Relaxed structures from a DFT study of MoO2Br adsorbed on Mo(110)

They can include metastable forms and reference structures, such as a clean host or a free molecule. Learned potentials proposed many of the starting structures, and made any amorphous part.

A slab (BrMo65O2), relaxed in rev-vdW-DF2 with the first 32 atoms held:
68
Lattice="10.9074 0 0 -3.6358 10.2836 0 0 0 22.5" pbc="T T F"
Mo 0 0 6
Mo 2.727 0 6
Mo 5.454 0 6
Mo 8.181 0 6
Mo -0.909 2.571 6
Mo 1.818 2.571 6
Mo 4.545 2.571 6
Mo 7.272 2.571 6
Mo -1.818 5.142 6
Mo 0.909 5.142 6
Mo 3.636 5.142 6
Mo 6.363 5.142 6
Mo -2.727 7.713 6
Mo 0 7.713 6
Mo 2.727 7.713 6
Mo 5.454 7.713 6
Mo 0.909 1.285 8.226
Mo 3.636 1.285 8.226
Mo 6.363 1.285 8.226
Mo 9.089 1.285 8.226
Mo 0 3.856 8.226
Mo 2.727 3.856 8.226
Mo 5.454 3.856 8.226
Mo 8.181 3.856 8.226
Mo -0.909 6.427 8.226
Mo 1.818 6.427 8.226
Mo 4.545 6.427 8.226
Mo 7.272 6.427 8.226
Mo -1.818 8.998 8.226
Mo 0.909 8.998 8.226
Mo 3.636 8.998 8.226
Mo 6.363 8.998 8.226
Mo 1.806 2.535 10.439
Mo 0.899 5.13 10.445
Mo 5.467 7.75 10.449
Mo -0.902 10.279 10.441
Mo 10.904 0.004 10.483
Mo -0.915 2.587 10.451
Mo 4.539 2.561 10.479
Mo 7.28 2.57 10.458
Mo -1.813 5.148 10.457
Mo 3.625 5.133 10.454
Mo 6.375 5.142 10.455
Mo -2.721 7.716 10.461
Mo 0.011 7.704 10.476
Mo 2.727 7.703 10.478
Mo 1.823 10.27 10.481
Mo 4.565 10.28 10.46
Mo 0.931 1.284 12.553
Mo 6.401 1.269 12.572
Mo 9.055 1.272 12.635
Mo 8.162 3.837 12.615
Mo -0.003 3.886 12.604
Mo 2.624 3.893 12.596
Mo -0.901 6.423 12.591
Mo 4.613 6.358 12.616
Mo 7.302 6.396 12.623
Mo 6.416 8.921 12.632
Mo -1.786 9.02 12.603
Mo 0.845 9.093 12.65
Mo 3.693 1.353 12.702
Mo 5.536 3.782 12.716
Mo 3.634 8.943 12.712
Mo 1.832 6.463 12.771
O 2.127 8.162 13.907
O 4.001 3.149 14.024
Mo 3.64 5.145 14.457
Br 5.234 9.915 14.768

A slab (BrMo65O2), relaxed in rev-vdW-DF2 with the first 32 atoms held:
68
Lattice="10.9074 0 0 -3.6358 10.2836 0 0 0 22.5" pbc="T T F"
Mo 0 0 6
Mo 2.727 0 6
Mo 5.454 0 6
Mo 8.181 0 6
Mo -0.909 2.571 6
Mo 1.818 2.571 6
Mo 4.545 2.571 6
Mo 7.272 2.571 6
Mo -1.818 5.142 6
Mo 0.909 5.142 6
Mo 3.636 5.142 6
Mo 6.363 5.142 6
Mo -2.727 7.713 6
Mo 0 7.713 6
Mo 2.727 7.713 6
Mo 5.454 7.713 6
Mo 0.909 1.285 8.226
Mo 3.636 1.285 8.226
Mo 6.363 1.285 8.226
Mo 9.089 1.285 8.226
Mo 0 3.856 8.226
Mo 2.727 3.856 8.226
Mo 5.454 3.856 8.226
Mo 8.181 3.856 8.226
Mo -0.909 6.427 8.226
Mo 1.818 6.427 8.226
Mo 4.545 6.427 8.226
Mo 7.272 6.427 8.226
Mo -1.818 8.998 8.226
Mo 0.909 8.998 8.226
Mo 3.636 8.998 8.226
Mo 6.363 8.998 8.226
Mo 0.944 5.154 10.433
Mo 4.545 10.247 10.432
Mo 5.457 0.002 10.457
Mo 1.824 2.574 10.493
Mo 4.545 2.584 10.47
Mo 7.261 2.574 10.46
Mo 9.989 2.578 10.466
Mo 3.653 5.134 10.458
Mo 6.369 5.137 10.474
Mo 9.082 5.151 10.46
Mo -0.001 7.709 10.457
Mo 2.736 7.706 10.464
Mo 5.467 7.699 10.458
Mo 8.168 7.708 10.47
Mo -0.904 10.28 10.462
Mo 7.27 10.277 10.493
Mo 3.696 1.206 12.598
Mo 6.37 1.269 12.607
Mo 9.006 1.325 12.599
Mo 5.385 3.844 12.597
Mo -0.065 3.922 12.599
Mo -0.891 6.425 12.607
Mo 1.831 6.41 12.562
Mo 4.556 6.419 12.615
Mo 7.26 6.496 12.596
Mo -1.723 8.967 12.598
Mo 0.948 8.97 12.631
Mo 3.656 8.992 12.562
Mo 1.063 1.177 12.747
Mo 2.681 3.765 12.712
Mo 8.161 3.87 12.746
Mo 6.434 9.072 12.712
O 10.393 0.546 14.01
O 1.131 2.875 14.01
Mo 9.95 2.605 14.491
Br 8.075 3.93 15.463

A slab (BrMo65O2), relaxed in rev-vdW-DF2 with the first 32 atoms held:
68
Lattice="10.9074 0 0 -3.6358 10.2836 0 0 0 22.5" pbc="T T F"
Mo 0 0 6
Mo 2.727 0 6
Mo 5.454 0 6
Mo 8.181 0 6
Mo -0.909 2.571 6
Mo 1.818 2.571 6
Mo 4.545 2.571 6
Mo 7.272 2.571 6
Mo -1.818 5.142 6
Mo 0.909 5.142 6
Mo 3.636 5.142 6
Mo 6.363 5.142 6
Mo -2.727 7.713 6
Mo 0 7.713 6
Mo 2.727 7.713 6
Mo 5.454 7.713 6
Mo 0.909 1.285 8.226
Mo 3.636 1.285 8.226
Mo 6.363 1.285 8.226
Mo 9.089 1.285 8.226
Mo 0 3.856 8.226
Mo 2.727 3.856 8.226
Mo 5.454 3.856 8.226
Mo 8.181 3.856 8.226
Mo -0.909 6.427 8.226
Mo 1.818 6.427 8.226
Mo 4.545 6.427 8.226
Mo 7.272 6.427 8.226
Mo -1.818 8.998 8.226
Mo 0.909 8.998 8.226
Mo 3.636 8.998 8.226
Mo 6.363 8.998 8.226
Mo 5.474 0.048 10.432
Mo 9.084 5.123 10.446
Mo 2.736 7.703 10.447
Mo 8.181 7.668 10.444
Mo 0 0.01 10.458
Mo 2.743 0.008 10.46
Mo 8.178 0.011 10.457
Mo -0.903 2.576 10.46
Mo 1.835 2.555 10.492
Mo 4.56 2.573 10.47
Mo 7.29 2.582 10.466
Mo 3.631 5.134 10.454
Mo 6.359 5.132 10.477
Mo 0.884 5.156 10.493
Mo -0.032 7.699 10.459
Mo 5.453 7.711 10.45
Mo 1.017 8.959 12.524
Mo 6.376 1.234 12.644
Mo 9.112 1.285 12.607
Mo 2.744 3.84 12.614
Mo 0.002 3.874 12.605
Mo 5.448 3.859 12.582
Mo 8.216 3.876 12.604
Mo 1.884 6.393 12.604
Mo 4.542 6.428 12.611
Mo 7.315 6.433 12.573
Mo -1.926 9.023 12.602
Mo 3.701 8.965 12.606
Mo 6.33 9.001 12.595
Mo 0.847 1.316 12.666
Mo 3.625 1.319 12.766
Mo -0.885 6.493 12.922
O 2.17 0.286 13.974
Mo -0.284 8.858 14.521
O -0.605 7.02 14.8
Br 4.966 0.95 15.048

A slab (BrMo65O2), relaxed in rev-vdW-DF2 with the first 32 atoms held:
68
Lattice="10.9074 0 0 -3.6358 10.2836 0 0 0 22.5" pbc="T T F"
Mo 0 0 6
Mo 2.727 0 6
Mo 5.454 0 6
Mo 8.181 0 6
Mo -0.909 2.571 6
Mo 1.818 2.571 6
Mo 4.545 2.571 6
Mo 7.272 2.571 6
Mo -1.818 5.142 6
Mo 0.909 5.142 6
Mo 3.636 5.142 6
Mo 6.363 5.142 6
Mo -2.727 7.713 6
Mo 0 7.713 6
Mo 2.727 7.713 6
Mo 5.454 7.713 6
Mo 0.909 1.285 8.226
Mo 3.636 1.285 8.226
Mo 6.363 1.285 8.226
Mo 9.089 1.285 8.226
Mo 0 3.856 8.226
Mo 2.727 3.856 8.226
Mo 5.454 3.856 8.226
Mo 8.181 3.856 8.226
Mo -0.909 6.427 8.226
Mo 1.818 6.427 8.226
Mo 4.545 6.427 8.226
Mo 7.272 6.427 8.226
Mo -1.818 8.998 8.226
Mo 0.909 8.998 8.226
Mo 3.636 8.998 8.226
Mo 6.363 8.998 8.226
Mo 5.476 0.035 10.432
Mo 8.19 0.002 10.446
Mo 5.452 7.706 10.445
Mo 8.169 7.676 10.444
Mo -0.004 0.009 10.457
Mo 2.75 0.014 10.474
Mo 1.826 2.567 10.485
Mo 4.551 2.58 10.462
Mo 7.277 2.561 10.455
Mo 9.994 2.581 10.455
Mo 3.635 5.134 10.452
Mo 6.364 5.13 10.484
Mo 9.079 5.135 10.47
Mo 0.893 5.157 10.492
Mo -0.007 7.721 10.464
Mo 2.729 7.7 10.456
Mo 6.352 1.274 12.579
Mo 9.104 1.31 12.615
Mo 0.059 3.823 12.614
Mo 5.405 3.812 12.581
Mo 2.715 3.861 12.61
Mo 8.247 3.854 12.616
Mo 4.523 6.407 12.615
Mo 7.198 6.476 12.62
Mo -1.941 9.007 12.615
Mo 1.06 8.97 12.632
Mo 3.703 8.995 12.59
Mo 6.3 9.002 12.603
Mo 3.634 1.181 12.701
Mo 0.834 1.336 12.686
Mo 1.884 6.371 12.689
Mo -0.887 6.503 12.728
O 2.098 0.472 14.088
O 0.658 7.318 14.08
Mo -0.462 9.045 14.462
Br 8.437 5.496 14.744

A slab (BrMo65O2), relaxed in rev-vdW-DF2 with the first 32 atoms held:
68
Lattice="10.9074 0 0 -3.6358 10.2836 0 0 0 22.5" pbc="T T F"
Mo 0 0 6
Mo 2.727 0 6
Mo 5.454 0 6
Mo 8.181 0 6
Mo -0.909 2.571 6
Mo 1.818 2.571 6
Mo 4.545 2.571 6
Mo 7.272 2.571 6
Mo -1.818 5.142 6
Mo 0.909 5.142 6
Mo 3.636 5.142 6
Mo 6.363 5.142 6
Mo -2.727 7.713 6
Mo 0 7.713 6
Mo 2.727 7.713 6
Mo 5.454 7.713 6
Mo 0.909 1.285 8.226
Mo 3.636 1.285 8.226
Mo 6.363 1.285 8.226
Mo 9.089 1.285 8.226
Mo 0 3.856 8.226
Mo 2.727 3.856 8.226
Mo 5.454 3.856 8.226
Mo 8.181 3.856 8.226
Mo -0.909 6.427 8.226
Mo 1.818 6.427 8.226
Mo 4.545 6.427 8.226
Mo 7.272 6.427 8.226
Mo -1.818 8.998 8.226
Mo 0.909 8.998 8.226
Mo 3.636 8.998 8.226
Mo 6.363 8.998 8.226
Mo -0.885 2.615 10.415
Mo 2.701 7.696 10.446
Mo 0.001 0.005 10.47
Mo 1.835 2.574 10.452
Mo 4.553 2.574 10.471
Mo 7.285 2.581 10.45
Mo 3.66 5.133 10.476
Mo 6.381 5.13 10.466
Mo -1.81 5.158 10.451
Mo 0.917 5.152 10.465
Mo -0.028 7.715 10.452
Mo 5.455 7.713 10.48
Mo 8.166 7.72 10.471
Mo -0.911 10.276 10.471
Mo 1.811 10.254 10.476
Mo 4.526 10.271 10.46
Mo 0.921 1.276 12.646
Mo 3.509 1.335 12.594
Mo 9.179 1.332 12.562
Mo -0.01 3.846 12.567
Mo 8.182 3.848 12.649
Mo 2.728 3.858 12.621
Mo -0.904 6.45 12.605
Mo 1.804 6.434 12.555
Mo 4.577 6.383 12.6
Mo 7.291 6.413 12.591
Mo -1.812 9.006 12.61
Mo 6.303 1.288 12.676
Mo 5.407 3.833 12.657
Mo 3.641 8.932 12.652
Mo 0.917 9.036 12.702
Mo 6.37 8.954 12.761
O 2.336 9.906 13.991
O 5.016 8.761 14.28
Mo 8.036 0.361 14.431
Br 6.874 2.879 14.9
